Relaxed crystal structures

Tl2MoCl6 (I4/mmm), relaxed in r2SCAN+U+rVV10:
{"group": "I4/mmm", "cell": {"a": 6.789, "c": 10.155}, "sites": [["Tl", "4d", 0, 0.5, 0.25], ["Mo", "2a", 0, 0, 0], ["Cl", "4e", 0, 0, 0.2394], ["Cl", "8h", 0.247, 0.247, 0]]}

MoN2Cl4 (I4/m), relaxed in r2SCAN+U+rVV10:
{"group": "I4/m", "cell": {"a": 7.626, "c": 5.394}, "sites": [["Mo", "2a", 0, 0, 0], ["N", "4e", 0, 0, 0.3983], ["Cl", "8h", 0.2901, 0.0939, 0]]}

Cs2MoCl4 (P4/mmm), relaxed in r2SCAN+U+rVV10:
{"group": "P4/mmm", "cell": {"a": 7.784, "c": 4.316}, "sites": [["Mo", "1a", 0, 0, 0], ["Cs", "2e", 0, 0.5, 0.5], ["Cl", "4j", 0.2256, 0.2256, 0]]}

TlMoCl6 (R3), relaxed in r2SCAN+U+rVV10:
{"group": "R3", "cell": {"a": 6.463, "c": 17.406}, "sites": [["Mo", "3a", 0, 0, 0.3333], ["Tl", "3a", 0, 0, 0.6655], ["Cl", "9b", 0.3416, 0.9828, 0.0814], ["Cl", "9b", 0.0199, 0.6627, 0.9182]]}

MoSbCl8 (P2), relaxed in r2SCAN+U+rVV10:
{"group": "P2", "cell": {"a": 6.105, "b": 7.081, "c": 6.215, "beta": 107.29}, "sites": [["Mo", "1a", 0, 0.138, 0], ["Sb", "1b", 0, 0.8409, 0.5], ["Cl", "2e", 0.2279, 0.1087, 0.7316], ["Cl", "2e", 0.2379, 0.8755, 0.2466], ["Cl", "2e", 0.2567, 0.359, 0.2173], ["Cl", "2e", 0.2504, 0.6263, 0.7271]]}

TlMoCl6 (P-31m), relaxed in r2SCAN+U+rVV10:
{"group": "P-31m", "cell": {"a": 6.196, "c": 6.598}, "sites": [["Mo", "1a", 0, 0, 0], ["Tl", "1b", 0, 0, 0.5], ["Cl", "6k", 0.314, 0, 0.2334]]}

MoI3Cl6 (R-3), relaxed in r2SCAN+U+rVV10:
{"group": "R-3", "cell": {"a": 12.15, "c": 7.241}, "sites": [["Mo", "3a", 0, 0, 0], ["I", "9e", 0.5, 0, 0], ["Cl", "18f", 0.1832, 0.1479, 0.1905]]}

Cs2MoCl4 (P4/mmm), relaxed in HSE06:
{"group": "P4/mmm", "cell": {"a": 7.885, "c": 4.496}, "sites": [["Mo", "1a", 0, 0, 0], ["Cs", "2e", 0, 0.5, 0.5], ["Cl", "4j", 0.2197, 0.2197, 0]]}
